Relaxed structures: P63/mmc YCuO2(11-22) on I-42d AgAlSe2(101)

1 cell of YCuO2(11-22) on 2 of AgAlSe2(101), with [1-100] along [010]; the film is strained by +4.5% and −1.9% in the plane and −1.6% along its normal. The learned potential PET-MAD placed the film on the substrate, for up to three pairs of terminations. DFT then relaxed up to 6 Å on each side of the interface, with the rest of the substrate held and the rest of the film rigid, and the same atoms of each slab alone.

The interface (16 Ag, 16 Al, 22 Cu, 44 O, 32 Se and 22 Y atoms), relaxed in r2SCAN+rVV10:
152
Lattice="5.9761 0 0 0 12.4091 0 0 0 51.84" pbc="T T F"
Se 3.868 2.917 6.635
Se 0.88 9.122 6.635
Ag 5.735 1.438 7.231
Ag 2.747 7.642 7.231
Ag 5.642 4.197 8.008
Ag 2.654 10.402 8.008
Se 1.631 0.427 8.495
Se 4.619 6.631 8.495
Al 3.069 2.38 8.779
Al 0.081 8.584 8.779
Se 1.736 4.245 9.558
Se 4.724 10.45 9.558
Al 2.989 6.187 10.203
Al 0.001 12.392 10.203
Se 4.474 1.778 10.658
Se 1.486 7.982 10.658
Ag 0 3.775 11.503
Ag 2.988 9.979 11.503
Se 4.264 5.686 12.158
Se 1.276 11.89 12.158
Ag 2.988 1.392 12.812
Ag 0 7.597 12.812
Se 1.494 3.408 13.658
Se 4.482 9.613 13.658
Al 2.988 5.214 14.122
Al 0 11.418 14.122
Se 4.7 0.92 14.777
Se 1.712 7.125 14.777
Al 0 2.831 15.431
Al 2.988 9.036 15.431
Se 4.482 4.637 15.895
Se 1.494 10.842 15.895
Ag 2.988 0.448 16.741
Ag 0 6.653 16.741
Se 1.276 2.359 17.395
Se 4.264 8.564 17.395
Ag 2.988 4.27 18.05
Ag 0 10.475 18.05
Se 4.482 0.082 18.895
Se 1.494 6.286 18.895
Al 0 1.887 19.359
Al 2.988 8.092 19.359
Se 4.7 3.798 20.014
Se 1.712 10.003 20.014
Al 0 5.709 20.669
Al 2.988 11.914 20.669
Se 1.494 1.311 21.132
Se 4.482 7.515 21.132
Ag 2.854 3.419 21.868
Ag 0.117 9.458 22.072
Se 1.266 5.336 22.613
Se 4.25 11.334 22.677
Ag 2.894 7.306 23.207
Ag 5.953 0.868 23.264
Se 4.498 2.979 23.878
Se 1.463 9.169 24.375
Al 5.907 4.791 24.52
Al 3.061 10.905 24.729
Se 4.679 6.81 25.141
Se 1.718 0.419 25.223
Al 3.14 2.297 25.726
Se 1.579 4.148 26.1
Al 0.04 8.516 26.201
Se 4.449 10.397 26.66
O 4.251 1.786 26.975
Cu 4.583 3.514 27.603
Y 2.899 6.441 27.575
Y 0.002 0.614 27.667
O 0.847 7.887 27.67
O 4.636 5.293 27.868
O 1.641 1.65 28.437
Cu 1.06 9.583 28.484
Cu 1.661 3.43 28.789
O 0.999 11.356 28.948
O 1.777 5.271 29.046
Y 5.811 6.306 29.335
Y 2.869 0.181 29.398
O 3.742 7.284 29.515
O 4.943 0.956 29.676
Cu 3.734 9.034 30.048
Cu 4.955 2.796 30.099
O 4.887 4.583 30.638
O 3.85 10.793 30.562
Y 5.882 11.739 30.93
Y 2.878 5.61 30.954
O 1.905 0.401 31.361
O 0.859 6.618 31.375
Cu 1.895 2.195 31.786
Cu 0.896 8.382 31.813
O 1.923 3.97 32.244
O 0.891 10.154 32.253
Y 5.885 4.94 32.601
Y 2.897 11.143 32.603
O 3.89 5.994 32.932
O 4.891 12.198 32.934
Cu 4.893 1.565 33.428
Cu 3.889 7.77 33.426
O 4.894 3.342 33.921
O 3.888 9.546 33.924
Y 2.897 4.396 34.254
Y 5.885 10.599 34.255
O 0.902 5.45 34.585
O 1.903 11.653 34.587
Cu 1.905 1.02 35.081
Cu 0.901 7.226 35.079
O 1.906 2.798 35.574
O 0.9 9.001 35.577
Y 5.885 3.851 35.907
Y 2.897 10.055 35.908
O 3.89 4.905 36.238
O 4.891 11.109 36.239
Cu 4.893 0.476 36.734
Cu 3.889 6.681 36.732
O 4.894 2.253 37.227
O 3.888 8.457 37.229
Y 2.897 3.307 37.559
Y 5.885 9.511 37.561
O 0.902 4.361 37.891
O 1.903 10.565 37.892
Cu 0.901 6.137 38.385
Cu 1.905 12.341 38.386
O 1.906 1.709 38.88
O 0.9 7.913 38.882
Y 5.885 2.763 39.212
Y 2.897 8.966 39.214
O 3.89 3.817 39.544
O 4.891 10.02 39.545
Cu 3.918 5.586 39.95
Cu 4.879 11.802 39.99
O 4.893 1.157 40.477
O 3.935 7.351 40.451
Y 2.905 2.178 40.837
Y 5.891 8.452 40.902
O 0.9 3.153 41.211
O 1.942 9.336 41.255
Cu 1.992 11.129 41.648
Cu 0.931 4.921 41.714
O 1.949 0.486 42.123
O 0.866 6.742 42.138
Y 2.941 7.563 42.36
Y 5.895 1.476 42.58
O 3.876 2.496 42.889
O 4.828 8.694 42.926
Cu 4.766 10.515 43.181
Cu 3.68 4.266 43.31
O 3.787 6.039 43.586
O 4.748 12.264 43.608
Y 2.908 0.958 44.013
Y 5.721 6.722 44.065
O 1.083 2.021 44.364
Cu 1.029 3.822 44.669
O 0.86 5.506 45.199

The strained slab of P63/mmc YCuO2(11-22) alone (22 Cu, 44 O and 22 Y atoms), relaxed in r2SCAN+rVV10:
88
Lattice="5.9761 0 0 0 12.4091 0 0 0 32" pbc="T T F"
O 4.879 2.242 6.737
Cu 4.755 3.943 7.24
O 4.694 5.742 7.562
Y 0.071 1.085 7.863
Y 2.889 6.826 7.897
O 1.046 7.919 8.329
O 2.008 1.743 8.351
Cu 2.108 3.51 8.648
Cu 1.021 9.677 8.712
O 1.921 5.291 9.017
O 0.965 11.495 8.976
Y 5.87 6.282 9.33
Y 2.849 0.22 9.573
O 4.926 1.03 9.787
O 3.851 7.289 9.791
Cu 4.843 2.856 10.171
Cu 3.813 9.053 10.25
O 3.84 10.836 10.645
O 4.883 4.613 10.689
Y 5.875 11.729 11
Y 2.884 5.607 11.066
O 1.861 0.412 11.492
O 0.882 6.598 11.452
Cu 0.898 8.37 11.901
Cu 1.885 2.189 11.95
O 1.915 3.967 12.348
O 0.885 10.159 12.333
Y 5.88 4.949 12.694
Y 2.891 11.152 12.695
O 3.884 6.003 13.025
O 4.885 12.206 13.026
Cu 4.887 1.573 13.521
Cu 3.883 7.779 13.519
O 4.888 3.351 14.014
O 3.882 9.554 14.016
Y 2.891 4.404 14.347
Y 5.879 10.608 14.348
O 0.896 5.458 14.678
O 1.897 11.662 14.679
Cu 1.899 1.029 15.173
Cu 0.895 7.234 15.172
O 1.9 2.807 15.667
O 0.894 9.01 15.669
Y 5.88 3.86 15.999
Y 2.891 10.064 16.001
O 3.884 4.914 16.331
O 4.885 11.118 16.332
Cu 4.887 0.485 16.826
Cu 3.883 6.69 16.825
O 4.888 2.262 17.32
O 3.882 8.466 17.322
Y 2.891 3.316 17.652
Y 5.879 9.519 17.654
O 0.896 4.37 17.984
O 1.897 10.573 17.985
Cu 0.895 6.146 18.478
Cu 1.899 12.349 18.479
O 1.9 1.718 18.973
O 0.894 7.921 18.975
Y 5.88 2.771 19.305
Y 2.891 8.975 19.307
O 3.884 3.826 19.637
O 4.885 10.029 19.638
Cu 3.912 5.595 20.042
Cu 4.873 11.811 20.083
O 3.929 7.359 20.544
O 4.887 1.165 20.57
Y 2.899 2.187 20.93
Y 5.885 8.461 20.994
O 0.894 3.162 21.303
O 1.936 9.345 21.348
Cu 1.986 11.137 21.741
Cu 0.925 4.93 21.806
O 1.943 0.494 22.216
O 0.86 6.751 22.23
Y 2.935 7.572 22.453
Y 5.889 1.484 22.672
O 3.87 2.505 22.982
O 4.822 8.703 23.018
Cu 4.76 10.524 23.274
Cu 3.674 4.275 23.403
O 3.782 6.048 23.679
O 4.742 12.273 23.701
Y 2.902 0.967 24.106
Y 5.715 6.731 24.158
O 1.077 2.03 24.457
Cu 1.023 3.83 24.762
O 0.854 5.515 25.291

The interface (16 Ag, 16 Al, 22 Cu, 44 O, 32 Se and 22 Y atoms), relaxed in r2SCAN+rVV10:
152
Lattice="5.9761 0 0 0 12.4091 0 0 0 51.84" pbc="T T F"
Se 1.581 0.528 6.644
Se 4.569 6.733 6.644
Se 1.657 4.367 7.467
Se 4.645 10.572 7.467
Al 2.615 2.254 7.752
Al 5.603 8.458 7.752
Al 3.016 6.144 8.304
Al 0.028 12.348 8.304
Se 4.627 1.885 8.891
Se 1.639 8.09 8.891
Ag 0.173 3.979 9.596
Ag 3.161 10.183 9.596
Se 4.255 5.691 10.323
Se 1.267 11.896 10.323
Ag 3 1.404 10.91
Ag 0.012 7.609 10.91
Se 1.494 3.408 11.813
Se 4.482 9.613 11.813
Al 2.988 5.214 12.277
Al 0 11.418 12.277
Se 4.7 0.92 12.932
Se 1.712 7.125 12.932
Al 0 2.831 13.586
Al 2.988 9.036 13.586
Se 4.482 4.637 14.05
Se 1.494 10.842 14.05
Ag 2.988 0.448 14.896
Ag 0 6.653 14.896
Se 1.276 2.359 15.55
Se 4.264 8.564 15.55
Ag 2.988 4.27 16.205
Ag 0 10.475 16.205
Se 4.482 0.082 17.051
Se 1.494 6.286 17.051
Al 0 1.887 17.514
Al 2.988 8.092 17.514
Se 4.7 3.798 18.169
Se 1.712 10.003 18.169
Al 0 5.709 18.824
Al 2.988 11.914 18.824
Se 1.494 1.311 19.288
Se 4.482 7.515 19.288
Ag 2.988 3.326 20.133
Ag 0 9.531 20.133
Se 1.276 5.237 20.788
Se 4.264 11.442 20.788
Ag 2.847 7.218 21.329
Ag 0.092 0.883 21.505
Se 1.543 9.274 22.214
Se 4.493 2.892 22.311
Al 5.966 4.723 22.743
Al 3.022 11.048 22.817
Se 4.702 6.719 23.125
Se 1.707 0.486 23.595
Al 5.965 8.612 23.896
Al 3.15 2.317 24.215
Se 1.597 4.199 24.473
Se 4.713 10.623 24.476
Ag 2.913 6.563 24.964
Ag 2.809 9.418 25.669
Ag 0.422 0.519 25.941
Se 0.815 7.852 25.915
Ag 5.532 4.194 26.011
Se 4.118 1.814 26.346
O 3.828 5.305 26.829
Cu 3.888 7 27.432
Y 2.422 4.006 27.682
O 3.74 8.792 27.717
Y 5.597 9.894 27.712
O 1.425 11.094 28.082
O 0.572 4.878 28.237
Cu 1.405 0.443 28.434
Cu 0.505 6.658 28.628
O 1.454 2.217 28.897
O 0.611 8.463 29.027
Y 5.53 3.349 29.399
Y 2.555 9.596 29.359
O 3.461 4.196 29.643
O 4.634 10.492 29.676
Cu 3.507 6.039 30.04
Cu 4.625 12.248 30.136
O 4.541 1.614 30.55
O 3.504 7.8 30.603
Y 2.516 2.544 30.919
Y 5.513 8.786 30.967
O 0.522 3.598 31.341
O 1.538 9.813 31.414
Cu 0.516 5.378 31.8
Cu 1.514 11.578 31.854
O 1.534 0.959 32.235
O 0.503 7.146 32.253
Y 5.501 1.927 32.601
Y 2.513 8.133 32.599
O 3.507 2.981 32.932
O 4.508 9.187 32.931
Cu 3.505 4.757 33.426
Cu 4.509 10.963 33.425
O 4.51 0.329 33.922
O 3.504 6.535 33.92
Y 2.513 1.383 34.254
Y 5.501 7.588 34.252
O 0.519 2.437 34.585
O 1.52 8.643 34.584
Cu 0.517 4.213 35.079
Cu 1.521 10.418 35.078
O 0.516 5.99 35.573
O 1.522 12.194 35.575
Y 5.501 0.838 35.907
Y 2.513 7.044 35.905
O 3.507 1.893 36.238
O 4.508 8.098 36.237
Cu 3.505 3.668 36.732
Cu 4.509 9.874 36.731
O 3.504 5.446 37.225
O 4.51 11.65 37.228
Y 2.513 0.294 37.56
Y 5.501 6.5 37.558
O 0.519 1.348 37.891
O 1.52 7.554 37.889
Cu 0.517 3.124 38.385
Cu 1.521 9.33 38.383
O 0.516 4.902 38.878
O 1.522 11.105 38.881
Y 2.513 5.955 39.211
Y 5.501 12.159 39.212
O 3.507 0.804 39.544
O 4.508 7.01 39.542
Cu 4.48 8.779 39.948
Cu 3.519 2.586 39.989
O 4.463 10.543 40.45
O 3.505 4.349 40.476
Y 5.493 5.371 40.836
Y 2.507 11.645 40.9
O 1.522 6.346 41.209
O 0.48 0.119 41.254
Cu 0.43 1.912 41.647
Cu 1.491 8.114 41.712
O 0.473 3.678 42.121
O 1.556 9.935 42.136
Y 5.458 10.756 42.359
Y 2.503 4.668 42.578
O 4.522 5.689 42.888
O 3.57 11.887 42.924
Cu 3.632 1.299 43.18
Cu 4.718 7.459 43.309
O 3.65 3.048 43.606
O 4.611 9.232 43.585
Y 5.49 4.151 44.011
Y 2.677 9.915 44.064
O 1.339 5.214 44.362
Cu 1.393 7.014 44.668
O 1.562 8.699 45.197
